Relaxed structures from a DFT study of an adlayer of atomic I on Si-terminated NiSi2(111)

They can include metastable forms and reference structures, such as a clean host or a free molecule. Learned potentials proposed many of the starting structures, and made any amorphous part.

A slab (I4Ni36Si72), relaxed in rev-vdW-DF2 with the first 54 atoms held:
112
Lattice="11.5344 0 0 -5.7672 9.9891 0 0 0 27.5" pbc="T T F"
Si 0 2.22 6
Si 3.845 2.22 6
Si 7.69 2.22 6
Si -1.922 5.55 6
Si 1.922 5.55 6
Si 5.767 5.55 6
Si -3.845 8.879 6
Si 0 8.879 6
Si 3.845 8.879 6
Ni 1.922 1.11 6.785
Ni 5.767 1.11 6.785
Ni 9.612 1.11 6.785
Ni 0 4.44 6.785
Ni 3.845 4.44 6.785
Ni 7.69 4.44 6.785
Ni -1.922 7.769 6.785
Ni 1.922 7.769 6.785
Ni 5.767 7.769 6.785
Si 0 0 7.57
Si 3.845 0 7.57
Si 7.69 0 7.57
Si -1.922 3.33 7.57
Si 1.922 3.33 7.57
Si 5.767 3.33 7.57
Si -3.845 6.659 7.57
Si 0 6.659 7.57
Si 3.845 6.659 7.57
Si 1.922 1.11 9.139
Si 5.767 1.11 9.139
Si 9.612 1.11 9.139
Si 0 4.44 9.139
Si 3.845 4.44 9.139
Si 7.69 4.44 9.139
Si -1.922 7.769 9.139
Si 1.922 7.769 9.139
Si 5.767 7.769 9.139
Ni 0 0 9.924
Ni 3.845 0 9.924
Ni 7.69 0 9.924
Ni -1.922 3.33 9.924
Ni 1.922 3.33 9.924
Ni 5.767 3.33 9.924
Ni -3.845 6.659 9.924
Ni 0 6.659 9.924
Ni 3.845 6.659 9.924
Si 0 2.22 10.709
Si 3.845 2.22 10.709
Si 7.69 2.22 10.709
Si -1.922 5.55 10.709
Si 1.922 5.55 10.709
Si 5.767 5.55 10.709
Si -3.845 8.879 10.709
Si 0 8.879 10.709
Si 3.845 8.879 10.709
Si -1.889 3.318 12.282
Si 1.952 3.312 12.28
Si 5.8 3.309 12.282
Si -3.814 6.641 12.289
Si 0.031 6.646 12.282
Si 3.878 6.636 12.282
Si -5.74 9.97 12.283
Si -1.898 9.971 12.283
Si 1.953 9.972 12.274
Ni 7.727 2.199 13.042
Ni 0.032 8.868 13.043
Ni 3.873 8.856 13.042
Ni 0.03 2.2 13.051
Ni 3.877 2.201 13.05
Ni -1.886 5.539 13.051
Ni 1.954 5.531 13.051
Ni 5.804 5.523 13.052
Ni -3.82 8.86 13.05
Si 9.646 1.086 13.85
Si 1.952 7.75 13.849
Si 1.957 1.092 13.861
Si 5.802 1.095 13.85
Si 0.033 4.418 13.861
Si 3.876 4.421 13.863
Si 7.733 4.419 13.856
Si 5.795 7.742 13.855
Si -1.892 7.76 13.857
Si 0.051 2.188 15.462
Si 3.899 2.189 15.463
Si 7.749 2.187 15.451
Si -1.861 5.533 15.483
Si 1.974 5.522 15.463
Si 5.829 5.503 15.483
Si -3.81 8.85 15.485
Si 3.89 8.844 15.452
Si 0.049 8.856 15.452
Ni 1.969 1.084 16.145
Ni 5.83 1.089 16.126
Ni 9.668 1.066 16.126
Ni 0.059 4.412 16.145
Ni 3.898 4.402 16.147
Ni 7.76 4.404 16.129
Ni 1.96 7.743 16.125
Ni 5.806 7.726 16.127
Ni -1.875 7.756 16.13
Si 1.972 3.301 16.916
Si 5.836 3.307 16.927
Si 0.034 6.644 16.927
Si -5.722 9.94 16.928
Si 1.972 9.961 16.915
Si -1.862 3.286 16.964
Si -3.795 6.63 16.967
Si 3.878 6.63 16.965
Si -1.864 9.975 16.965
I 4.063 0.269 19.447
I -1.716 3.01 19.447
I 3.531 6.655 19.444
I -3.814 6.637 19.454

A slab (I4Ni36Si72), relaxed in rev-vdW-DF2 with the first 54 atoms held:
112
Lattice="11.5344 0 0 -5.7672 9.9891 0 0 0 27.5" pbc="T T F"
Si 0 2.22 6
Si 3.845 2.22 6
Si 7.69 2.22 6
Si -1.922 5.55 6
Si 1.922 5.55 6
Si 5.767 5.55 6
Si -3.845 8.879 6
Si 0 8.879 6
Si 3.845 8.879 6
Ni 1.922 1.11 6.785
Ni 5.767 1.11 6.785
Ni 9.612 1.11 6.785
Ni 0 4.44 6.785
Ni 3.845 4.44 6.785
Ni 7.69 4.44 6.785
Ni -1.922 7.769 6.785
Ni 1.922 7.769 6.785
Ni 5.767 7.769 6.785
Si 0 0 7.57
Si 3.845 0 7.57
Si 7.69 0 7.57
Si -1.922 3.33 7.57
Si 1.922 3.33 7.57
Si 5.767 3.33 7.57
Si -3.845 6.659 7.57
Si 0 6.659 7.57
Si 3.845 6.659 7.57
Si 1.922 1.11 9.139
Si 5.767 1.11 9.139
Si 9.612 1.11 9.139
Si 0 4.44 9.139
Si 3.845 4.44 9.139
Si 7.69 4.44 9.139
Si -1.922 7.769 9.139
Si 1.922 7.769 9.139
Si 5.767 7.769 9.139
Ni 0 0 9.924
Ni 3.845 0 9.924
Ni 7.69 0 9.924
Ni -1.922 3.33 9.924
Ni 1.922 3.33 9.924
Ni 5.767 3.33 9.924
Ni -3.845 6.659 9.924
Ni 0 6.659 9.924
Ni 3.845 6.659 9.924
Si 0 2.22 10.709
Si 3.845 2.22 10.709
Si 7.69 2.22 10.709
Si -1.922 5.55 10.709
Si 1.922 5.55 10.709
Si 5.767 5.55 10.709
Si -3.845 8.879 10.709
Si 0 8.879 10.709
Si 3.845 8.879 10.709
Si -1.894 3.309 12.289
Si 1.945 3.312 12.282
Si 5.793 3.315 12.282
Si -3.812 6.638 12.275
Si 0.029 6.642 12.282
Si 3.872 6.649 12.282
Si -5.734 9.97 12.283
Si -1.888 9.972 12.275
Si 1.954 9.974 12.289
Ni 3.869 2.203 13.043
Ni 1.952 5.532 13.04
Ni 5.794 5.537 13.043
Ni -3.803 8.855 13.041
Ni 0.03 2.194 13.055
Ni 7.715 2.205 13.052
Ni -1.889 5.532 13.054
Ni 0.032 8.859 13.054
Ni 3.882 8.866 13.055
Si 1.955 1.086 13.847
Si 5.795 1.091 13.848
Si 3.873 4.423 13.844
Si 7.721 4.425 13.848
Si 5.804 7.753 13.847
Si 9.634 1.097 13.875
Si 0.034 4.414 13.855
Si -1.885 7.747 13.872
Si 1.962 7.752 13.855
Si 3.889 2.196 15.449
Si 5.81 5.523 15.449
Si -3.78 8.842 15.429
Si 0.053 2.175 15.485
Si 7.73 2.196 15.488
Si -1.865 5.515 15.467
Si 1.966 5.524 15.47
Si 0.059 8.847 15.467
Si 3.91 8.856 15.485
Ni 1.979 1.058 16.124
Ni 5.805 1.085 16.124
Ni 0.054 4.4 16.128
Ni 3.889 4.414 16.113
Ni 7.73 4.419 16.124
Ni 1.983 7.742 16.128
Ni 5.84 7.746 16.124
Ni 9.652 1.087 16.158
Ni -1.858 7.732 16.174
Si 5.797 3.313 16.916
Si -3.796 6.63 16.896
Si 0.078 6.614 16.934
Si -5.728 9.966 16.93
Si -1.872 9.962 16.896
Si -1.88 3.313 16.98
Si 1.977 3.291 16.955
Si 3.906 6.632 16.955
Si 1.958 9.96 16.98
I 2.083 2.997 19.434
I 4.213 6.689 19.434
I -2.076 3.635 19.452
I 1.579 9.97 19.452

A slab (I4Ni36Si72), relaxed in rev-vdW-DF2 with the first 54 atoms held:
112
Lattice="11.5344 0 0 -5.7672 9.9891 0 0 0 27.5" pbc="T T F"
Si 0 2.22 6
Si 3.845 2.22 6
Si 7.69 2.22 6
Si -1.922 5.55 6
Si 1.922 5.55 6
Si 5.767 5.55 6
Si -3.845 8.879 6
Si 0 8.879 6
Si 3.845 8.879 6
Ni 1.922 1.11 6.785
Ni 5.767 1.11 6.785
Ni 9.612 1.11 6.785
Ni 0 4.44 6.785
Ni 3.845 4.44 6.785
Ni 7.69 4.44 6.785
Ni -1.922 7.769 6.785
Ni 1.922 7.769 6.785
Ni 5.767 7.769 6.785
Si 0 0 7.57
Si 3.845 0 7.57
Si 7.69 0 7.57
Si -1.922 3.33 7.57
Si 1.922 3.33 7.57
Si 5.767 3.33 7.57
Si -3.845 6.659 7.57
Si 0 6.659 7.57
Si 3.845 6.659 7.57
Si 1.922 1.11 9.139
Si 5.767 1.11 9.139
Si 9.612 1.11 9.139
Si 0 4.44 9.139
Si 3.845 4.44 9.139
Si 7.69 4.44 9.139
Si -1.922 7.769 9.139
Si 1.922 7.769 9.139
Si 5.767 7.769 9.139
Ni 0 0 9.924
Ni 3.845 0 9.924
Ni 7.69 0 9.924
Ni -1.922 3.33 9.924
Ni 1.922 3.33 9.924
Ni 5.767 3.33 9.924
Ni -3.845 6.659 9.924
Ni 0 6.659 9.924
Ni 3.845 6.659 9.924
Si 0 2.22 10.709
Si 3.845 2.22 10.709
Si 7.69 2.22 10.709
Si -1.922 5.55 10.709
Si 1.922 5.55 10.709
Si 5.767 5.55 10.709
Si -3.845 8.879 10.709
Si 0 8.879 10.709
Si 3.845 8.879 10.709
Si -1.895 3.312 12.29
Si 1.942 3.318 12.276
Si 5.795 3.312 12.283
Si -3.811 6.64 12.29
Si 0.029 6.644 12.29
Si 3.88 6.638 12.274
Si -5.731 9.969 12.274
Si -1.893 9.974 12.283
Si 1.955 9.97 12.28
Ni 3.86 2.211 13.045
Ni 3.884 8.856 13.032
Ni 0.026 2.195 13.052
Ni 7.72 2.197 13.051
Ni -1.886 5.528 13.054
Ni 1.958 5.539 13.052
Ni 5.8 5.527 13.056
Ni -3.81 8.862 13.056
Ni 0.035 8.864 13.051
Si 5.787 1.098 13.836
Si 9.639 1.083 13.85
Si 0.037 4.418 13.839
Si 5.804 7.748 13.848
Si 1.959 7.76 13.85
Si 1.952 1.089 13.868
Si 3.878 4.424 13.868
Si 7.726 4.418 13.862
Si -1.885 7.749 13.862
Si 3.876 2.202 15.436
Si 3.915 8.838 15.428
Si 0.044 2.179 15.458
Si 7.733 2.179 15.484
Si -1.861 5.514 15.514
Si 1.98 5.532 15.458
Si 5.823 5.51 15.467
Si -3.783 8.851 15.467
Si 0.057 8.861 15.484
Ni 5.783 1.101 16.109
Ni 9.66 1.058 16.122
Ni 0.067 4.401 16.104
Ni 7.751 4.399 16.141
Ni -1.857 7.736 16.141
Ni 5.832 7.732 16.13
Ni 1.991 7.753 16.122
Ni 1.968 1.079 16.173
Ni 3.894 4.415 16.173
Si 1.964 3.306 16.896
Si 5.825 3.309 16.916
Si 3.893 6.655 16.91
Si -5.739 9.95 16.91
Si -1.876 9.949 16.916
Si -1.856 3.28 16.968
Si -3.788 6.627 16.974
Si 0.077 6.627 16.968
Si 1.954 9.971 16.965
I 7.298 0.227 19.419
I -1.606 3.125 19.443
I 0.335 6.49 19.443
I 7.54 6.745 19.464

A slab (I5Ni36Si72), relaxed in rev-vdW-DF2 with the first 54 atoms held:
113
Lattice="11.5344 0 0 -5.7672 9.9891 0 0 0 27.5" pbc="T T F"
Si 0 2.22 6
Si 3.845 2.22 6
Si 7.69 2.22 6
Si -1.922 5.55 6
Si 1.922 5.55 6
Si 5.767 5.55 6
Si -3.845 8.879 6
Si 0 8.879 6
Si 3.845 8.879 6
Ni 1.922 1.11 6.785
Ni 5.767 1.11 6.785
Ni 9.612 1.11 6.785
Ni 0 4.44 6.785
Ni 3.845 4.44 6.785
Ni 7.69 4.44 6.785
Ni -1.922 7.769 6.785
Ni 1.922 7.769 6.785
Ni 5.767 7.769 6.785
Si 0 0 7.57
Si 3.845 0 7.57
Si 7.69 0 7.57
Si -1.922 3.33 7.57
Si 1.922 3.33 7.57
Si 5.767 3.33 7.57
Si -3.845 6.659 7.57
Si 0 6.659 7.57
Si 3.845 6.659 7.57
Si 1.922 1.11 9.139
Si 5.767 1.11 9.139
Si 9.612 1.11 9.139
Si 0 4.44 9.139
Si 3.845 4.44 9.139
Si 7.69 4.44 9.139
Si -1.922 7.769 9.139
Si 1.922 7.769 9.139
Si 5.767 7.769 9.139
Ni 0 0 9.924
Ni 3.845 0 9.924
Ni 7.69 0 9.924
Ni -1.922 3.33 9.924
Ni 1.922 3.33 9.924
Ni 5.767 3.33 9.924
Ni -3.845 6.659 9.924
Ni 0 6.659 9.924
Ni 3.845 6.659 9.924
Si 0 2.22 10.709
Si 3.845 2.22 10.709
Si 7.69 2.22 10.709
Si -1.922 5.55 10.709
Si 1.922 5.55 10.709
Si 5.767 5.55 10.709
Si -3.845 8.879 10.709
Si 0 8.879 10.709
Si 3.845 8.879 10.709
Si -1.899 3.301 12.286
Si 1.953 3.312 12.287
Si 5.795 3.318 12.285
Si -3.816 6.643 12.278
Si 0.027 6.637 12.285
Si 3.869 6.653 12.286
Si -5.732 9.97 12.285
Si -1.881 9.972 12.285
Si 1.951 9.972 12.29
Ni 0.032 2.196 13.04
Ni 3.88 2.204 13.04
Ni -1.898 5.52 13.039
Ni 1.951 5.533 13.039
Ni 5.793 5.543 13.04
Ni -3.8 8.86 13.041
Ni 7.708 2.2 13.054
Ni 0.037 8.85 13.054
Ni 3.881 8.873 13.054
Si 1.961 1.093 13.843
Si 0.029 4.415 13.842
Si 3.873 4.425 13.842
Si 7.712 4.421 13.848
Si -1.886 7.741 13.848
Si 5.804 7.759 13.848
Si 5.795 1.076 13.872
Si 9.635 1.103 13.873
Si 1.968 7.754 13.871
Si 0.056 2.177 15.471
Si 3.902 2.2 15.472
Si 7.719 2.189 15.496
Si -1.879 5.497 15.451
Si 1.961 5.52 15.473
Si 5.805 5.538 15.451
Si 0.063 8.832 15.493
Si -3.771 8.853 15.451
Si 3.906 8.867 15.493
Ni 1.986 1.08 16.11
Ni 0.045 4.397 16.106
Ni 3.891 4.421 16.108
Ni 7.708 4.414 16.119
Ni -1.856 7.707 16.119
Ni 5.84 7.766 16.119
Ni 5.804 1.063 16.152
Ni 9.655 1.099 16.151
Ni 1.996 7.736 16.151
Si 1.971 3.301 16.95
Si 5.79 3.296 16.935
Si -3.795 6.631 16.9
Si 0.067 6.609 16.935
Si -5.71 9.986 16.934
Si -1.886 3.325 16.976
Si 3.922 6.631 16.971
Si -1.887 9.935 16.975
Si 1.971 9.96 17.007
I 1.975 3.306 19.434
I -2.146 3.763 19.429
I 4.425 6.637 19.425
I -2.143 9.499 19.43
I 1.965 9.962 19.495

A slab (I5Ni36Si72), relaxed in rev-vdW-DF2 with the first 54 atoms held:
113
Lattice="11.5344 0 0 -5.7672 9.9891 0 0 0 27.5" pbc="T T F"
Si 0 2.22 6
Si 3.845 2.22 6
Si 7.69 2.22 6
Si -1.922 5.55 6
Si 1.922 5.55 6
Si 5.767 5.55 6
Si -3.845 8.879 6
Si 0 8.879 6
Si 3.845 8.879 6
Ni 1.922 1.11 6.785
Ni 5.767 1.11 6.785
Ni 9.612 1.11 6.785
Ni 0 4.44 6.785
Ni 3.845 4.44 6.785
Ni 7.69 4.44 6.785
Ni -1.922 7.769 6.785
Ni 1.922 7.769 6.785
Ni 5.767 7.769 6.785
Si 0 0 7.57
Si 3.845 0 7.57
Si 7.69 0 7.57
Si -1.922 3.33 7.57
Si 1.922 3.33 7.57
Si 5.767 3.33 7.57
Si -3.845 6.659 7.57
Si 0 6.659 7.57
Si 3.845 6.659 7.57
Si 1.922 1.11 9.139
Si 5.767 1.11 9.139
Si 9.612 1.11 9.139
Si 0 4.44 9.139
Si 3.845 4.44 9.139
Si 7.69 4.44 9.139
Si -1.922 7.769 9.139
Si 1.922 7.769 9.139
Si 5.767 7.769 9.139
Ni 0 0 9.924
Ni 3.845 0 9.924
Ni 7.69 0 9.924
Ni -1.922 3.33 9.924
Ni 1.922 3.33 9.924
Ni 5.767 3.33 9.924
Ni -3.845 6.659 9.924
Ni 0 6.659 9.924
Ni 3.845 6.659 9.924
Si 0 2.22 10.709
Si 3.845 2.22 10.709
Si 7.69 2.22 10.709
Si -1.922 5.55 10.709
Si 1.922 5.55 10.709
Si 5.767 5.55 10.709
Si -3.845 8.879 10.709
Si 0 8.879 10.709
Si 3.845 8.879 10.709
Si -1.891 3.312 12.296
Si 1.954 3.312 12.277
Si 5.798 3.314 12.294
Si -3.816 6.641 12.294
Si 0.026 6.641 12.286
Si 3.872 6.644 12.277
Si -5.736 9.971 12.277
Si -1.893 9.972 12.285
Si 1.952 9.976 12.286
Ni 0.038 2.198 13.043
Ni 1.952 5.533 13.038
Ni 5.789 5.537 13.046
Ni 0.034 8.859 13.039
Ni 3.875 8.862 13.038
Ni 3.874 2.201 13.053
Ni 7.725 2.202 13.05
Ni -1.889 5.528 13.05
Ni -3.814 8.863 13.053
Si 9.648 1.091 13.838
Si 0.034 4.418 13.838
Si 1.954 7.751 13.834
Si 1.96 1.088 13.872
Si 5.8 1.092 13.852
Si 3.875 4.419 13.85
Si 7.712 4.427 13.855
Si -1.89 7.751 13.852
Si 5.801 7.753 13.85
Si 0.065 2.183 15.448
Si 1.97 5.522 15.444
Si 3.893 8.853 15.444
Si 3.898 2.188 15.467
Si 7.744 2.196 15.512
Si -1.874 5.515 15.512
Si 5.805 5.528 15.483
Si -3.79 8.85 15.467
Si 0.051 8.85 15.475
Ni 5.821 1.079 16.125
Ni 9.678 1.082 16.103
Ni 0.057 4.397 16.103
Ni 3.883 4.411 16.131
Ni 7.726 4.419 16.119
Ni -1.868 7.738 16.125
Ni 1.979 7.737 16.098
Ni 5.811 7.751 16.131
Ni 1.983 1.075 16.177
Si 1.964 3.309 16.906
Si 3.883 6.638 16.913
Si -1.853 9.949 16.929
Si -5.728 9.963 16.906
Si -1.877 3.304 16.962
Si 5.808 3.304 16.979
Si -3.802 6.638 16.979
Si 0.06 6.623 16.953
Si 1.985 9.956 16.953
I -1.751 3.232 19.443
I 0.255 6.51 19.433
I 2.182 9.844 19.433
I 5.447 3.284 19.453
I -3.965 6.961 19.452

A slab (I5Ni36Si72), relaxed in rev-vdW-DF2 with the first 54 atoms held:
113
Lattice="11.5344 0 0 -5.7672 9.9891 0 0 0 27.5" pbc="T T F"
Si 0 2.22 6
Si 3.845 2.22 6
Si 7.69 2.22 6
Si -1.922 5.55 6
Si 1.922 5.55 6
Si 5.767 5.55 6
Si -3.845 8.879 6
Si 0 8.879 6
Si 3.845 8.879 6
Ni 1.922 1.11 6.785
Ni 5.767 1.11 6.785
Ni 9.612 1.11 6.785
Ni 0 4.44 6.785
Ni 3.845 4.44 6.785
Ni 7.69 4.44 6.785
Ni -1.922 7.769 6.785
Ni 1.922 7.769 6.785
Ni 5.767 7.769 6.785
Si 0 0 7.57
Si 3.845 0 7.57
Si 7.69 0 7.57
Si -1.922 3.33 7.57
Si 1.922 3.33 7.57
Si 5.767 3.33 7.57
Si -3.845 6.659 7.57
Si 0 6.659 7.57
Si 3.845 6.659 7.57
Si 1.922 1.11 9.139
Si 5.767 1.11 9.139
Si 9.612 1.11 9.139
Si 0 4.44 9.139
Si 3.845 4.44 9.139
Si 7.69 4.44 9.139
Si -1.922 7.769 9.139
Si 1.922 7.769 9.139
Si 5.767 7.769 9.139
Ni 0 0 9.924
Ni 3.845 0 9.924
Ni 7.69 0 9.924
Ni -1.922 3.33 9.924
Ni 1.922 3.33 9.924
Ni 5.767 3.33 9.924
Ni -3.845 6.659 9.924
Ni 0 6.659 9.924
Ni 3.845 6.659 9.924
Si 0 2.22 10.709
Si 3.845 2.22 10.709
Si 7.69 2.22 10.709
Si -1.922 5.55 10.709
Si 1.922 5.55 10.709
Si 5.767 5.55 10.709
Si -3.845 8.879 10.709
Si 0 8.879 10.709
Si 3.845 8.879 10.709
Si -1.887 3.309 12.294
Si 1.956 3.311 12.287
Si 5.797 3.315 12.284
Si -3.809 6.639 12.286
Si 0.035 6.639 12.294
Si 3.874 6.646 12.279
Si -5.741 9.97 12.279
Si -1.895 9.971 12.284
Si 1.946 9.975 12.286
Ni 0.035 2.193 13.041
Ni 7.721 2.205 13.046
Ni 1.963 5.532 13.041
Ni 5.798 5.539 13.043
Ni -3.82 8.858 13.043
Ni 0.028 8.859 13.046
Ni 3.871 8.864 13.041
Ni 3.881 2.199 13.055
Ni -1.882 5.526 13.051
Si 9.641 1.095 13.846
Si 0.044 4.415 13.849
Si 7.719 4.427 13.849
Si -1.897 7.75 13.849
Si 1.95 7.752 13.846
Si 5.795 7.754 13.847
Si 1.962 1.089 13.856
Si 5.804 1.089 13.872
Si 3.883 4.416 13.855
Si 0.064 2.179 15.473
Si 3.907 2.184 15.469
Si 7.739 2.199 15.484
Si -1.851 5.508 15.513
Si 1.99 5.514 15.472
Si 5.816 5.531 15.455
Si -3.804 8.847 15.455
Si 0.043 8.846 15.485
Si 3.88 8.859 15.452
Ni 1.986 1.067 16.137
Ni 9.666 1.089 16.111
Ni 0.08 4.394 16.109
Ni 3.915 4.406 16.137
Ni 7.74 4.421 16.119
Ni -1.882 7.735 16.119
Ni 1.968 7.732 16.111
Ni 5.793 7.754 16.121
Ni 5.827 1.075 16.165
Si 5.831 3.308 16.928
Si 3.879 6.634 16.92
Si -1.872 9.945 16.928
Si -5.728 9.973 16.92
Si -1.858 3.306 16.97
Si 1.991 3.291 16.976
Si -3.815 6.642 16.957
Si 0.053 6.616 16.97
Si 1.991 9.949 16.976
I 9.563 3.338 19.448
I -0.033 6.7 19.448
I 7.307 6.878 19.419
I 2.297 3.117 19.454
I 2.209 9.825 19.457

A slab (I5Ni36Si72), relaxed in rev-vdW-DF2 with the first 54 atoms held:
113
Lattice="11.5344 0 0 -5.7672 9.9891 0 0 0 27.5" pbc="T T F"
Si 0 2.22 6
Si 3.845 2.22 6
Si 7.69 2.22 6
Si -1.922 5.55 6
Si 1.922 5.55 6
Si 5.767 5.55 6
Si -3.845 8.879 6
Si 0 8.879 6
Si 3.845 8.879 6
Ni 1.922 1.11 6.785
Ni 5.767 1.11 6.785
Ni 9.612 1.11 6.785
Ni 0 4.44 6.785
Ni 3.845 4.44 6.785
Ni 7.69 4.44 6.785
Ni -1.922 7.769 6.785
Ni 1.922 7.769 6.785
Ni 5.767 7.769 6.785
Si 0 0 7.57
Si 3.845 0 7.57
Si 7.69 0 7.57
Si -1.922 3.33 7.57
Si 1.922 3.33 7.57
Si 5.767 3.33 7.57
Si -3.845 6.659 7.57
Si 0 6.659 7.57
Si 3.845 6.659 7.57
Si 1.922 1.11 9.139
Si 5.767 1.11 9.139
Si 9.612 1.11 9.139
Si 0 4.44 9.139
Si 3.845 4.44 9.139
Si 7.69 4.44 9.139
Si -1.922 7.769 9.139
Si 1.922 7.769 9.139
Si 5.767 7.769 9.139
Ni 0 0 9.924
Ni 3.845 0 9.924
Ni 7.69 0 9.924
Ni -1.922 3.33 9.924
Ni 1.922 3.33 9.924
Ni 5.767 3.33 9.924
Ni -3.845 6.659 9.924
Ni 0 6.659 9.924
Ni 3.845 6.659 9.924
Si 0 2.22 10.709
Si 3.845 2.22 10.709
Si 7.69 2.22 10.709
Si -1.922 5.55 10.709
Si 1.922 5.55 10.709
Si 5.767 5.55 10.709
Si -3.845 8.879 10.709
Si 0 8.879 10.709
Si 3.845 8.879 10.709
Si -1.887 3.318 12.286
Si 1.955 3.315 12.279
Si 5.796 3.311 12.279
Si -3.82 6.642 12.285
Si 0.027 6.647 12.295
Si 3.866 6.646 12.28
Si -5.733 9.973 12.286
Si -1.892 9.971 12.293
Si 1.955 9.976 12.295
Ni 0.039 2.205 13.031
Ni 7.727 2.21 13.042
Ni 5.783 5.528 13.039
Ni 3.881 8.865 13.043
Ni 3.876 2.206 13.05
Ni -1.895 5.536 13.053
Ni 1.952 5.528 13.052
Ni -3.813 8.858 13.052
Ni 0.035 8.867 13.051
Si 1.954 1.087 13.849
Si 5.803 1.098 13.845
Si 9.651 1.098 13.847
Si 7.714 4.431 13.845
Si 5.801 7.747 13.847
Si 1.956 7.752 13.843
Si 0.025 4.421 13.853
Si 3.872 4.419 13.876
Si -1.885 7.756 13.878
Si 5.8 5.518 15.43
Si 0.062 2.195 15.457
Si 3.896 2.192 15.464
Si 7.755 2.203 15.478
Si -1.879 5.527 15.491
Si 1.968 5.518 15.465
Si -3.798 8.844 15.487
Si 0.058 8.857 15.516
Si 3.902 8.858 15.476
Ni 1.977 1.079 16.118
Ni 5.833 1.093 16.109
Ni 9.681 1.091 16.105
Ni 0.046 4.408 16.123
Ni 7.719 4.428 16.12
Ni 1.982 7.741 16.108
Ni 5.814 7.724 16.124
Ni 3.886 4.407 16.179
Ni -1.863 7.75 16.164
Si 1.946 3.286 16.93
Si 5.817 3.297 16.911
Si -3.791 6.642 16.927
Si 3.887 6.637 16.91
Si -1.881 3.301 16.973
Si 0.066 6.625 16.987
Si -5.717 9.961 16.969
Si -1.865 9.985 16.99
Si 1.996 9.972 16.969
I 9.327 3.532 19.436
I 5.905 9.661 19.442
I 2.018 9.931 19.442
I 3.948 0.358 19.459
I 0.347 6.461 19.461

A slab (I7Ni36Si72), relaxed in rev-vdW-DF2 with the first 54 atoms held:
115
Lattice="11.5344 0 0 -5.7672 9.9891 0 0 0 27.5" pbc="T T F"
Si 0 2.22 6
Si 3.845 2.22 6
Si 7.69 2.22 6
Si -1.922 5.55 6
Si 1.922 5.55 6
Si 5.767 5.55 6
Si -3.845 8.879 6
Si 0 8.879 6
Si 3.845 8.879 6
Ni 1.922 1.11 6.785
Ni 5.767 1.11 6.785
Ni 9.612 1.11 6.785
Ni 0 4.44 6.785
Ni 3.845 4.44 6.785
Ni 7.69 4.44 6.785
Ni -1.922 7.769 6.785
Ni 1.922 7.769 6.785
Ni 5.767 7.769 6.785
Si 0 0 7.57
Si 3.845 0 7.57
Si 7.69 0 7.57
Si -1.922 3.33 7.57
Si 1.922 3.33 7.57
Si 5.767 3.33 7.57
Si -3.845 6.659 7.57
Si 0 6.659 7.57
Si 3.845 6.659 7.57
Si 1.922 1.11 9.139
Si 5.767 1.11 9.139
Si 9.612 1.11 9.139
Si 0 4.44 9.139
Si 3.845 4.44 9.139
Si 7.69 4.44 9.139
Si -1.922 7.769 9.139
Si 1.922 7.769 9.139
Si 5.767 7.769 9.139
Ni 0 0 9.924
Ni 3.845 0 9.924
Ni 7.69 0 9.924
Ni -1.922 3.33 9.924
Ni 1.922 3.33 9.924
Ni 5.767 3.33 9.924
Ni -3.845 6.659 9.924
Ni 0 6.659 9.924
Ni 3.845 6.659 9.924
Si 0 2.22 10.709
Si 3.845 2.22 10.709
Si 7.69 2.22 10.709
Si -1.922 5.55 10.709
Si 1.922 5.55 10.709
Si 5.767 5.55 10.709
Si -3.845 8.879 10.709
Si 0 8.879 10.709
Si 3.845 8.879 10.709
Si -1.901 3.314 12.295
Si 1.941 3.326 12.283
Si 5.789 3.299 12.293
Si -3.821 6.64 12.3
Si 3.878 6.641 12.283
Si 0.018 6.653 12.293
Si -5.728 9.976 12.29
Si -1.894 9.974 12.3
Si 1.964 9.964 12.295
Ni 0.026 2.211 13.031
Ni 3.851 2.206 13.043
Ni 7.72 2.189 13.035
Ni -1.9 5.531 13.041
Ni 5.793 5.512 13.039
Ni 1.946 5.552 13.032
Ni -3.81 8.86 13.05
Ni 0.039 8.871 13.046
Ni 3.898 8.855 13.037
Si 5.78 1.105 13.842
Si 9.648 1.088 13.829
Si 0.031 4.43 13.824
Si 3.86 4.425 13.839
Si 5.814 7.732 13.843
Si 1.963 7.765 13.844
Si 1.939 1.087 13.864
Si 7.716 4.412 13.854
Si -1.885 7.755 13.852
Si 1.957 5.562 15.444
Si 0.033 2.22 15.459
Si 3.847 2.203 15.481
Si 7.733 2.157 15.49
Si -1.894 5.524 15.504
Si 5.811 5.477 15.476
Si -3.78 8.847 15.521
Si 3.952 8.835 15.466
Si 0.063 8.874 15.514
Ni 1.926 1.082 16.14
Ni 5.774 1.107 16.099
Ni 9.674 1.066 16.081
Ni 0.044 4.442 16.081
Ni 3.846 4.426 16.105
Ni 7.741 4.366 16.116
Ni -1.845 7.747 16.115
Ni 5.865 7.683 16.108
Ni 2.009 7.787 16.11
Si 1.936 3.306 16.924
Si 3.903 6.642 16.919
Si 7.738 0.008 16.963
Si -1.857 3.282 16.959
Si 5.787 3.314 16.976
Si -3.758 6.59 16.993
Si 0.083 6.646 16.961
Si 5.794 9.926 16.981
Si -1.893 9.974 16.997
I 7.534 0.303 19.41
I -1.372 3.177 19.395
I 5.283 3.705 19.401
I 0.603 6.548 19.406
I 5.531 9.419 19.408
I 3.667 0.085 19.468
I -3.508 6.455 19.453
